Relaxed structures: amorphous SiO2/HfO2 with an oxide layer of 75% In and 25% Nb

Each slab has the added oxide between SiO2 below and HfO2 above. Learned potentials melted, quenched and relaxed it. DFT then relaxed only its middle, for up to 12 steps.

A slab (Hf24In6Nb2O110Si24), relaxed in r2SCAN:
166
Lattice="10.5 0 0 0 10.5 0 0 0 29" pbc="T T F"
O 4.976 3.59 5.231
O 7.311 4.863 5.282
O 5.118 6.359 5.291
O 6.064 8.851 5.343
O 5.819 0.955 5.432
O 8.697 2.614 5.537
O 8.28 0.032 5.563
O 0.345 1.408 5.609
O 3.318 1.573 5.709
Si 5.746 4.946 5.747
O 3.46 8.271 5.946
Si 4.845 2.131 5.982
O 9.864 5.05 6.04
Si 5.002 7.804 6.02
Si 6.719 10.214 5.968
Si 9.296 1.217 6.113
Si 8.514 4.124 6.094
Si 1.825 1.175 6.287
O 1.703 10.051 6.292
O 1.164 7.209 6.498
Si 2.095 8.552 6.772
Si 0.31 5.913 7.072
O 5.679 4.941 7.38
O 5.481 2.404 7.493
O 1.847 2.175 7.575
O 7.958 3.794 7.591
O 5.318 7.782 7.62
O 6.62 9.999 7.605
O 9.252 0.925 7.742
O 1.253 4.799 7.804
Si 6.4 3.652 8.064
O 9.771 6.56 8.097
O 2.117 8.838 8.371
Si 1.799 3.466 8.553
Si 5.643 9.071 8.554
O 8.858 8.914 8.771
O 4.357 10.012 8.872
Si 8.981 0.023 9.063
O 3.264 3.758 9.1
Si 9.64 7.592 9.37
Si 2.909 9.664 9.532
O 6.603 3.018 9.595
O 7.6 0.504 9.741
O 0.536 3.375 9.651
O 6.267 8.441 9.878
O 2.18 0.483 10.121
O 5.312 5.031 10.131
O 0.584 7.544 10.134
O 10.149 0.255 10.155
O 2.786 6.031 10.293
Si 3.718 4.69 10.365
O 8.205 4.744 10.514
Si 7.081 1.775 10.578
O 8.616 7.341 10.603
O 2.976 8.592 10.773
Si 1.988 7.285 10.922
Nb 9.745 3.635 11.022
Si 6.662 4.951 11.085
Si 7.152 7.83 11.061
Si 0.88 0.569 11.169
O 8.455 2.306 11.347
O 5.925 1.331 11.563
O 3.453 3.876 11.687
O 6.532 6.474 11.702
O 0.632 2.049 11.908
O 10.261 4.808 12.325
O 7.071 8.864 12.286
O 1.03 9.963 12.33
O 6.444 4.099 12.459
O 1.767 7.077 12.527
In 4.708 2.521 12.634
O 3.027 1.229 12.929
In 2.749 9.637 13.395
O 4.587 8.75 13.5
Si 6.169 8.674 13.617
Hf 0.773 5.895 13.779
Nb 1.56 2.205 13.858
In 5.857 5.341 14.059
O 1.376 4.003 14.173
O 4.338 3.957 14.16
O 6.634 7.249 14.372
O 0.063 1.45 14.642
O 9.857 6.934 14.601
O 6.861 9.777 14.595
O 5.468 1.603 14.795
Si 6.528 0.598 15.435
O 2.69 1.77 15.364
O 2.011 9.606 15.434
O 1.915 6.486 15.606
In 8.206 7.578 15.847
O 7.836 1.449 15.914
Hf 4.508 3.099 15.975
O 5.958 4.715 16.087
O 9.32 9.418 16.098
Hf 9.707 0.822 16.335
In 0.658 8.164 16.318
O 2.952 4.174 16.572
O 6.038 0.007 16.901
Si 2.508 5.662 16.896
Hf 2.49 0.443 16.99
O 6.526 7.278 17.206
O 9.636 7.001 17.287
O 3.97 1.745 17.436
O 0.843 1.765 17.361
O 3.881 6.229 17.693
O 6.005 3.002 17.927
O 3.766 9.479 17.928
Hf 6.16 5.285 18.037
O 0.808 9.625 17.951
O 1.419 5.805 18.122
O 8.906 1.075 18.242
Hf 6.934 1.19 18.267
Hf 5.671 8.71 18.282
O 7.988 5.296 18.627
O 7.451 9.584 18.905
Hf 9.83 5.97 19.013
Hf 0.973 2.446 19.263
Hf 4.239 2.54 19.288
Hf 9.492 9.65 19.271
O 2.6 1.101 19.381
O 2.578 3.756 19.444
Hf 3.152 5.898 19.585
O 5.046 4.521 19.687
In 2.572 9.507 19.698
O 5.555 0.958 19.75
O 10.476 4.152 19.767
O 5.233 7.54 19.761
O 10.094 7.801 19.828
O 0.12 0.674 19.956
O 2.316 7.568 20.004
O 3.965 2.491 21.479
O 9.216 2.487 21.478
O 3.968 5.984 21.474
O 9.215 5.989 21.474
O 3.965 9.5 21.471
O 9.214 9.499 21.47
O 1.241 2.489 21.677
O 6.491 2.486 21.668
O 1.238 5.986 21.671
O 6.489 5.982 21.674
O 1.238 9.49 21.667
O 6.487 9.485 21.671
Hf 0.122 0.739 21.962
Hf 5.372 0.736 21.959
Hf 0.124 4.235 21.965
Hf 5.372 4.232 21.965
Hf 0.125 7.739 21.958
Hf 5.378 7.734 21.961
Hf 2.709 2.487 23.065
Hf 7.956 2.483 23.06
Hf 2.71 5.986 23.056
Hf 7.96 5.983 23.059
Hf 2.709 9.491 23.055
Hf 7.96 9.488 23.056
O 3.998 0.739 23.433
O 9.247 0.735 23.435
O 4 4.238 23.437
O 9.248 4.238 23.433
O 4.002 7.74 23.426
O 9.252 7.74 23.427
O 1.556 0.736 23.489
O 6.805 0.736 23.485
O 1.56 4.24 23.491
O 6.808 4.231 23.489
O 1.563 7.739 23.479
O 6.813 7.734 23.485

A slab (Hf24In6Nb2O110Si24), relaxed in r2SCAN:
166
Lattice="10.5 0 0 0 10.5 0 0 0 30" pbc="T T F"
O 4.485 0.013 5.151
O 4.401 7.62 5.213
O 4.502 2.638 5.697
Si 3.951 9.093 5.749
O 2.312 8.982 5.791
O 3.802 5.15 5.893
Si 5.057 1.201 6.148
O 6.688 1.162 6.312
O 2.048 3.235 6.525
Si 3.596 3.694 6.541
Si 4.222 6.594 6.494
O 0.42 6.954 6.928
Si 1.615 8.083 7
O 8.996 0.065 7.199
O 10.227 4.294 7.15
O 5.656 6.439 7.236
O 4.698 9.013 7.213
O 8.428 6.353 7.426
O 2.917 7.122 7.409
Si 7.608 0.792 7.629
Si 0.862 3.185 7.625
O 4.47 0.941 7.665
Si 9.959 5.845 7.667
O 0.477 1.61 7.808
O 0.916 9.347 7.801
Si 10.395 0.1 8.062
O 4.059 3.789 8.089
Si 6.963 6.134 8.128
O 6.933 4.547 8.419
Si 5.059 10.08 8.361
O 8.03 2.126 8.5
O 6.671 10.283 8.527
O 1.39 3.783 9.052
Si 7.53 3.39 9.335
O 10.246 5.845 9.265
Si 2.999 4.03 9.365
O 7.034 6.955 9.531
O 9.976 0.11 9.636
O 4.396 9.792 9.833
O 3.177 5.502 9.968
O 8.848 3.778 10.131
O 6.262 3.064 10.238
O 3.522 2.943 10.452
Si 9.826 4.976 10.598
O 8.929 8.485 10.602
Si 7.965 7.223 10.844
Si 9.25 10.024 10.943
O 1.845 7.582 11.011
Si 4.981 2.762 11.095
Si 2.922 6.402 11.305
O 5.174 1.207 11.449
O 8.855 6.01 11.392
Si 4.441 10.302 11.379
O 0.428 4.354 11.537
O 4.365 7.2 11.518
O 8.021 0.288 11.617
O 6.986 7.49 12.084
O 10.465 10.075 12.133
O 3.092 10.462 12.261
O 5.421 9.402 12.381
O 5.071 3.641 12.451
Si 5.475 7.722 12.529
In 1.728 8.921 12.501
O 2.624 5.594 12.647
O 7.647 3.098 13.017
In 7.039 0.04 13.414
In 1.211 4.288 13.385
O 9.874 1.751 13.535
Si 6.132 3.239 13.598
Si 10.15 0.162 13.691
O 5.742 1.666 14.023
O 5.32 7.345 14.049
Si 8.835 2.866 14.116
O 8.915 9.724 14.173
O 1.955 7.991 14.288
O 9.627 4.24 14.37
O 1.074 10.408 14.414
In 3.54 1.121 14.486
O 2.412 2.88 14.473
O 6.076 4.285 14.809
O 0.978 5.724 15.036
O 3.635 5.702 15.045
Si 2.325 6.644 15.081
O 7.822 6.802 15.284
O 8.132 2.235 15.412
O 3.866 9.82 15.404
O 6.771 10.193 15.542
Hf 5.705 6.144 15.579
Hf 9.473 5.729 15.919
In 3.385 3.805 16.122
O 4.573 2.068 16.213
Hf 8.075 8.755 16.186
In 1.051 9.168 16.185
Hf 6.561 1.626 16.456
O 2.531 7.414 16.574
O 10.103 7.546 16.65
O 5.74 7.889 16.664
O 9.683 10.059 16.655
Nb 4.326 9.112 17.071
O 9.738 4.154 17.225
O 4.673 5.106 17.254
O 1.897 4.877 17.376
O 6.701 3.328 17.646
O 8.264 6.054 17.662
O 2.444 9.829 17.651
O 0.679 1.39 17.944
O 7.534 0.799 18.015
O 2.893 2.667 18.152
O 8.037 8.723 18.17
O 5.074 10.397 18.151
Hf 0.762 3.352 18.281
Nb 2.579 6.371 18.355
Hf 9.482 0.361 18.519
O 3.993 7.753 18.609
Hf 8.139 4.38 18.739
Hf 5.007 3.757 18.834
Hf 9.45 7.465 18.875
Hf 2.522 0.838 18.988
O 1.05 6.922 19.119
O 10.429 9.299 19.435
O 9.428 2.756 19.461
O 6.293 5.066 19.59
O 3.59 5.43 19.731
Hf 6.554 0.137 19.819
O 6.073 2.142 19.89
O 9.316 5.616 19.913
O 1.155 3.925 20.135
O 8.459 0.131 20.33
Hf 5.074 7.022 20.268
O 1.11 1.101 20.492
O 3.885 3.025 20.474
O 3.554 0.286 20.617
O 6.283 8.628 20.577
O 8.966 7.83 20.915
Hf 10.434 2.617 21.319
O 3.645 7.622 21.421
Hf 2.674 4.324 21.511
Hf 9.957 9.621 21.638
Hf 5.355 2.554 21.802
Hf 10.099 6.156 21.778
O 6.176 0.545 21.889
O 6.103 6.316 21.857
O 1.631 5.915 22.034
Hf 2.535 0.824 22.269
O 9.724 4.249 22.315
O 9.683 1.081 22.412
O 1.782 2.753 22.441
Hf 7.397 7.868 22.35
O 4.416 4.376 22.543
O 7.204 2.956 22.607
O 1.249 9.88 22.573
O 0.163 7.79 22.82
Hf 2.254 7.948 22.824
O 8.339 9.547 22.968
O 4.251 1.567 23.093
O 8.46 6.289 23.057
Hf 7.972 1.205 23.527
O 3.371 9.681 23.525
Hf 5.29 10.132 23.506
Hf 5.058 6.09 23.566
Hf 8.097 4.332 23.741
O 5.856 8.16 23.677
O 3.304 6.821 24.068
O 6.443 5.091 24.54
O 8.695 2.677 24.646
O 6.53 0.513 24.697

A slab (Hf24In6Nb2O110Si24), relaxed in r2SCAN:
166
Lattice="10.5 0 0 0 10.5 0 0 0 29" pbc="T T F"
O 0.985 2.749 5.183
O 1.237 5.369 5.309
O 4.037 5.784 5.381
O 2.299 7.861 5.535
O 2.121 0.061 5.557
O 10.129 0.573 5.558
O 9.185 4.072 5.765
Si 1.067 1.28 5.892
O 7.373 2.01 5.945
Si 0.334 4.105 5.88
O 6.572 4.59 5.868
Si 2.515 6.272 5.857
O 6.233 7.219 5.928
O 8.583 8.67 5.862
Si 5.492 5.781 6.194
Si 7.741 3.559 6.396
Si 1.964 9.177 6.432
O 6.373 9.893 6.402
Si 9.562 9.841 6.47
Si 7.108 8.425 6.561
Si 7.122 0.737 6.96
O 0.416 9.106 6.982
O 8.574 0.166 7.487
O 1.441 1.63 7.461
O 0.587 4.054 7.481
O 2.531 6.176 7.475
O 5.068 5.57 7.755
O 2.905 9.26 7.758
O 3.155 3.699 8.025
O 7.752 3.458 8.052
O 7.347 8.009 8.12
O 6.284 1.317 8.216
Si 1.657 3.068 8.197
Si 3.575 5.255 8.309
Si 7.047 2.493 9.155
Si 2.674 9.456 9.329
O 1.249 2.676 9.735
Si 7.71 7.661 9.65
O 1.324 10.38 9.665
O 3.251 5.622 9.818
O 8.293 6.203 9.886
O 6.073 3.488 10.037
O 3.927 10.203 9.966
O 8.159 1.892 10.094
O 2.243 8.106 10.117
Si 1.204 1.305 10.605
O 6.483 8.279 10.559
O 8.789 8.668 10.618
Si 2.418 6.606 10.819
O 0.89 6.186 11.056
O 4.996 1.653 11.321
In 9.526 5.369 11.287
In 0.192 9.22 11.282
Si 3.936 0.493 11.397
O 10.405 0.832 11.434
O 2.481 1.211 11.568
Si 5.577 3.129 11.55
Si 7.415 8.992 11.719
O 3.487 6.698 12.033
In 8.544 1.755 12.093
O 4.485 4.201 12.065
O 7.502 10.455 12.217
O 9.705 3.621 12.282
O 4.216 9.917 12.534
O 6.732 2.958 12.69
O 7.46 7.946 12.928
O 1.105 8.517 12.86
Si 4.153 5.527 12.953
O 8.409 5.581 13.155
O 5.651 5.966 13.569
Si 7.228 6.569 13.71
O 3.084 5.247 14.094
O 9.25 1.991 14.16
Si 4.163 10.231 14.151
Nb 9.264 3.938 14.276
O 4.386 1.285 14.427
Si 1.279 8.953 14.424
O 2.73 9.664 14.648
In 6.018 2.517 14.727
O 5.431 9.387 14.767
O 0.041 9.967 14.763
O 0.206 4.689 15.08
O 7.209 0.913 15.336
O 7.67 3.91 15.307
O 7.312 6.671 15.287
O 1.218 7.626 15.352
Nb 9.441 0.627 15.843
O 4.813 3.804 15.847
Hf 2.156 5.868 15.762
Si 6.526 9.996 15.818
Hf 5.751 5.666 16.044
O 7.941 9.237 15.989
O 4.043 6.676 16.118
O 0.28 1.832 16.224
O 2.344 4.309 17.185
O 5.732 9.92 17.248
O 9.988 9.826 17.401
O 8.723 1.421 17.521
O 6.056 7.113 17.649
O 5.961 2.025 17.748
O 6.356 4.624 17.653
O 2.107 6.801 17.666
O 2.474 9.415 17.703
O 2.601 1.815 17.774
Hf 0.831 3.034 17.824
Hf 4.196 3.053 17.776
O 9.507 4.044 17.766
O 9.626 7.01 17.773
In 7.911 8.195 17.799
In 4.234 8.29 17.794
Hf 0.768 8.34 18.094
Hf 7.718 3.145 18.159
O 4.22 4.525 19.117
Hf 2.569 0.346 19.219
Hf 9.459 0.377 19.21
Hf 5.961 0.48 19.173
O 7.716 9.792 19.179
Hf 9.556 5.601 19.256
Hf 2.499 5.663 19.265
Hf 6.074 5.81 19.305
O 0.859 4.495 19.385
O 4.337 9.801 19.408
O 0.572 1.815 19.452
O 7.785 4.519 19.648
O 4.228 7.002 19.639
O 0.732 9.753 19.579
O 4.262 1.818 19.666
O 7.744 1.818 19.737
O 7.755 7.02 19.684
O 0.765 7.048 19.756
O 2.488 0.656 21.348
O 5.997 0.659 21.346
O 9.498 0.659 21.342
O 2.486 5.908 21.35
O 5.996 5.913 21.346
O 9.493 5.912 21.352
O 2.491 3.18 21.548
O 5.994 3.184 21.538
O 9.492 3.186 21.54
O 2.501 8.433 21.545
O 6 8.436 21.537
O 9.503 8.434 21.545
Hf 0.74 2.066 21.831
Hf 4.244 2.068 21.833
Hf 7.745 2.068 21.827
Hf 0.75 7.316 21.838
Hf 4.25 7.319 21.832
Hf 7.75 7.319 21.832
Hf 2.492 4.651 22.933
Hf 5.995 4.653 22.927
Hf 9.492 4.652 22.933
Hf 2.501 9.902 22.933
Hf 6.003 9.901 22.928
Hf 9.503 9.904 22.929
O 0.744 0.691 23.303
O 4.247 0.693 23.302
O 7.754 0.693 23.297
O 0.744 5.941 23.31
O 4.242 5.943 23.299
O 7.741 5.945 23.305
O 0.738 3.499 23.36
O 4.246 3.503 23.358
O 7.742 3.502 23.356
O 0.755 8.749 23.365
O 4.256 8.751 23.36
O 7.75 8.752 23.358

A slab (Hf24In6Nb2O110Si24), relaxed in r2SCAN:
166
Lattice="10.5 0 0 0 10.5 0 0 0 29" pbc="T T F"
O 5.09 1.649 5.237
O 3.092 10.142 5.219
O 2.459 2.173 5.252
O 7.808 2.2 5.502
O 2.63 7.328 5.526
Si 3.602 1.123 5.722
O 10.441 2.784 5.817
O 6.095 4.151 5.763
O 2.141 4.635 5.91
O 9.418 0.23 5.98
Si 6.279 2.517 5.953
O 0.182 6.115 5.972
Si 1.507 3.139 6.149
Si 3.26 8.761 6.069
Si 9.194 1.832 6.278
Si 1.749 6.162 6.302
O 4.846 8.746 6.293
O 8.343 5.433 6.409
O 9.32 8.074 6.536
O 6.265 6.781 6.709
Si 6.777 5.261 6.754
O 7.219 9.412 6.832
Si 9.443 6.507 6.908
Si 8.832 9.543 6.933
Si 6.088 8.315 7.199
O 3.617 1.126 7.353
O 2.619 8.9 7.547
O 6.202 2.205 7.552
O 1.699 2.822 7.744
O 8.988 1.961 7.903
O 1.749 6.509 7.91
O 6.53 4.688 8.253
Si 3.077 2.262 8.38
O 9.324 9.931 8.431
O 4.138 3.494 8.48
O 9.465 6.393 8.54
Si 5.746 3.326 8.63
Si 2.61 7.685 8.622
O 5.972 8.357 8.832
O 3.969 6.852 8.935
Si 9.253 0.897 9.095
O 1.779 8.443 9.747
O 0.178 1.309 9.769
O 3.065 1.573 9.851
Si 5.109 7.507 9.891
O 6.139 2.89 10.115
Si 9.653 6.073 10.168
O 8.194 0.8 10.344
O 5.738 6.253 10.602
O 0.05 4.796 10.676
O 8.193 5.77 10.764
O 4.537 8.569 10.949
O 10.281 7.388 10.96
Si 0.983 8.436 11.136
Si 0.433 1.012 11.328
Si 3.237 1.557 11.458
O 0.418 9.933 11.541
Si 5.909 3.026 11.702
Si 6.882 5.912 11.699
Si 8.189 1.07 11.949
O 1.661 1.933 11.922
O 4.351 2.596 12
O 3.463 0.094 12.059
O 9.7 1.827 12.125
O 2.203 8.211 12.164
Si 3.639 8.974 12.222
O 6.315 4.464 12.271
O 6.931 1.953 12.37
Hf 0.159 3.908 12.476
O 6.958 7.031 12.792
O 8.279 10.325 12.946
O 1.726 4.601 13.331
O 9.144 4.803 13.305
O 4.343 8.584 13.611
O 9.262 8.155 14.129
Si 8.949 9.743 14.333
O 1.87 7.794 14.607
O 10.407 3.098 14.685
In 7.132 7.666 14.693
O 10.344 10.422 14.737
O 7.229 3.594 15.193
Nb 8.923 4.413 15.184
Hf 1.696 4.532 15.315
O 5.323 6.768 15.268
Nb 3.547 7.921 15.274
O 0.065 5.653 15.533
O 7.778 9.639 15.502
In 0.139 7.719 15.674
O 7.951 6.056 15.781
In 0.477 1.451 15.894
O 2.277 2.675 15.89
O 2.984 5.961 15.896
O 3.232 9.612 15.939
In 5.738 4.876 15.957
O 9.436 3.958 17.115
O 9.431 0.931 17.373
O 4.242 4.304 17.445
O 9.449 8.097 17.367
O 4.06 7.845 17.553
O 1.535 7.854 17.571
O 6.814 8.045 17.624
O 1.521 0.838 17.654
O 4.04 0.947 17.734
O 6.812 0.904 17.679
O 1.617 4.474 17.672
O 6.836 4.497 17.732
Hf 8.042 9.732 17.787
Hf 2.923 2.621 17.926
In 8.051 2.603 17.91
In 8.063 6.306 17.884
Hf 2.957 9.697 17.949
Hf 2.886 6.156 18.009
Hf 0.203 4.337 19.138
O 9.681 6.093 19.128
Hf 0.218 7.942 19.141
Hf 0.153 0.89 19.195
Hf 5.48 0.931 19.206
Hf 5.512 7.91 19.176
Hf 5.498 4.384 19.264
O 9.521 9.682 19.299
O 9.612 2.656 19.414
O 4.348 6.111 19.382
O 4.362 9.618 19.407
O 4.321 2.725 19.452
O 1.631 2.644 19.562
O 1.62 6.221 19.636
O 1.584 9.626 19.591
O 6.874 9.672 19.6
O 6.82 2.673 19.674
O 6.846 6.23 19.678
O 0.464 0.926 21.29
O 5.714 0.921 21.302
O 0.459 4.422 21.291
O 5.709 4.416 21.304
O 0.462 7.923 21.292
O 5.711 7.912 21.303
O 2.993 0.921 21.486
O 8.242 0.919 21.496
O 2.989 4.425 21.488
O 8.236 4.416 21.504
O 2.991 7.923 21.488
O 8.239 7.918 21.499
Hf 1.876 2.672 21.769
Hf 7.125 2.666 21.791
Hf 1.875 6.173 21.772
Hf 7.125 6.167 21.79
Hf 1.876 9.673 21.772
Hf 7.128 9.668 21.786
Hf 4.46 0.919 22.883
Hf 9.717 0.92 22.881
Hf 4.458 4.42 22.884
Hf 9.717 4.417 22.883
Hf 4.458 7.919 22.884
Hf 9.715 7.919 22.882
O 0.512 2.672 23.248
O 0.511 6.17 23.249
O 0.51 9.675 23.247
O 3.313 2.672 23.299
O 5.755 2.666 23.263
O 8.57 2.666 23.316
O 3.312 6.173 23.304
O 5.756 6.165 23.263
O 8.571 6.17 23.312
O 3.312 9.671 23.306
O 5.754 9.669 23.253
O 8.569 9.671 23.312

A slab (Hf24In6Nb2O110Si24), relaxed in r2SCAN:
166
Lattice="10.5 0 0 0 10.5 0 0 0 29" pbc="T T F"
O 4.387 8.602 5.141
O 2.157 7.042 5.281
O 7.006 9.18 5.306
O 1.742 9.541 5.359
O 4.971 0.527 5.551
O 9.665 8.575 5.568
Si 2.89 8.423 5.716
Si 5.517 9.542 5.857
O 5.868 2.868 5.995
O 2.182 4.626 6.02
O 10.315 5.756 5.96
O 10.125 0.453 6.088
O 7.888 6.806 6.064
Si 8.16 8.385 6.139
O 8.047 4.34 6.165
Si 0.329 9.527 6.178
O 3.144 2.26 6.303
Si 1.388 6 6.258
Si 4.702 1.822 6.462
O 0.4 2.81 6.479
Si 8.85 5.644 6.629
Si 1.938 3.24 6.783
Si 7.188 3.207 6.887
O 8.286 2.009 7.043
Si 9.874 1.693 7.06
O 3.113 8.473 7.333
O 5.635 9.435 7.471
O 8.072 8.752 7.734
O 0.643 9.047 7.716
O 1.496 6.551 7.789
O 4.987 1.571 8.055
O 8.966 5.626 8.252
Si 1.843 8.073 8.257
O 1.97 3.516 8.368
O 6.578 3.609 8.357
O 10.328 1.296 8.545
Si 6.776 9.222 8.598
Si 5.463 2.695 9.125
O 6.214 7.906 9.402
O 7.097 10.353 9.672
O 4.279 3.52 9.83
Si 1.551 3.997 9.849
O 0.025 4.469 9.85
Si 9.374 5.594 9.82
O 2.058 7.968 9.837
Si 0.322 1.366 10.109
O 9.876 7.034 10.277
O 6.064 1.883 10.437
O 1.459 2.502 10.551
O 2.288 5.322 10.629
O 0.839 10.427 10.616
O 9.47 1.762 10.902
O 8.288 5.038 10.922
Si 2.669 6.882 10.925
Si 5.638 7.931 10.906
O 4.238 7.089 11.008
Si 6.289 0.353 11.1
In 0.03 8.685 11.128
O 5.349 9.502 11.27
In 4.66 3.046 11.786
O 6.666 7.267 11.907
O 7.568 0.434 12.14
O 6.018 4.438 12.208
O 1.947 7.704 12.231
Si 8.721 1.546 12.283
Si 7.59 4.462 12.252
O 5.142 1.076 12.504
O 8.204 3.01 12.733
O 9.418 8.645 12.869
O 3.341 3.21 13.341
O 3.231 9.956 13.397
O 9.726 0.986 13.485
In 7.761 7.446 13.5
Si 2.46 8.544 13.607
O 7.967 5.337 13.662
Si 4.619 0.256 13.814
O 3.384 7.462 14.34
O 1.131 8.902 14.45
O 5.636 9.64 14.369
O 1.105 3.937 14.498
Hf 9.851 9.69 14.59
In 10.372 2.417 15.01
O 4.473 1.361 15.053
Nb 3.346 3.02 15.106
O 8.178 8.708 15.136
O 5.687 3.888 15.262
O 6.031 6.821 15.285
Nb 7.342 4.514 15.497
O 1.953 1.79 15.687
O 8.454 3.021 15.668
O 3.215 4.793 15.875
In 0.83 5.307 15.928
Hf 4.109 6.6 15.891
O 9.344 5.845 16.012
Hf 6.335 8.769 16.01
O 9.86 0.617 16.098
O 2.03 6.907 16.723
O 4.479 8.221 17.123
O 7.226 5.195 17.244
O 6.614 10.43 17.182
O 0.378 3.208 17.339
In 8.458 1.319 17.424
O 3.737 2.777 17.516
O 10.177 8.234 17.477
O 7.286 7.894 17.621
Hf 1.878 1.675 17.737
O 6.811 2.536 17.668
Hf 8.856 6.637 17.819
O 3.389 0.219 17.956
Hf 5.19 1.287 17.98
Si 1.73 6.702 18.3
O 0.36 5.85 18.438
O 0.818 0.391 18.703
O 2.832 5.689 18.854
Hf 3.894 9.008 19.012
O 8.644 10.396 18.963
Hf 7.048 4.01 19.056
Hf 10.331 9.275 19.093
Hf 10.393 3.894 19.181
Hf 3.793 4.018 19.204
O 5.42 5.074 19.215
O 8.742 5.104 19.223
Hf 7.065 9.121 19.178
O 1.875 8.043 19.276
O 5.395 10.359 19.416
O 8.898 2.599 19.496
O 1.851 2.87 19.53
O 5.267 2.506 19.649
O 5.379 7.866 19.664
O 8.784 7.861 19.671
O 0.096 3.763 21.262
O 3.596 3.764 21.263
O 7.098 3.76 21.262
O 0.104 9.014 21.258
O 3.603 9.009 21.258
O 7.098 9.012 21.261
O 3.599 1.236 21.449
O 0.097 1.238 21.456
O 7.095 1.235 21.453
O 0.093 6.486 21.457
O 3.597 6.484 21.459
O 7.101 6.482 21.45
Hf 1.848 2.353 21.742
Hf 5.346 2.355 21.744
Hf 8.845 2.353 21.744
Hf 1.846 7.6 21.741
Hf 5.35 7.601 21.743
Hf 8.847 7.603 21.741
Hf 0.092 5.015 22.847
Hf 3.594 5.014 22.849
Hf 7.097 5.016 22.846
Hf 0.099 10.265 22.842
Hf 3.6 10.265 22.84
Hf 7.096 10.267 22.845
O 1.845 3.719 23.218
O 5.344 3.723 23.219
O 8.845 3.723 23.217
O 1.851 8.969 23.213
O 5.351 8.972 23.215
O 8.851 8.976 23.21
O 1.851 0.911 23.265
O 5.345 0.916 23.272
O 8.845 0.915 23.271
O 1.841 6.161 23.271
O 5.35 6.164 23.27
O 8.843 6.167 23.277
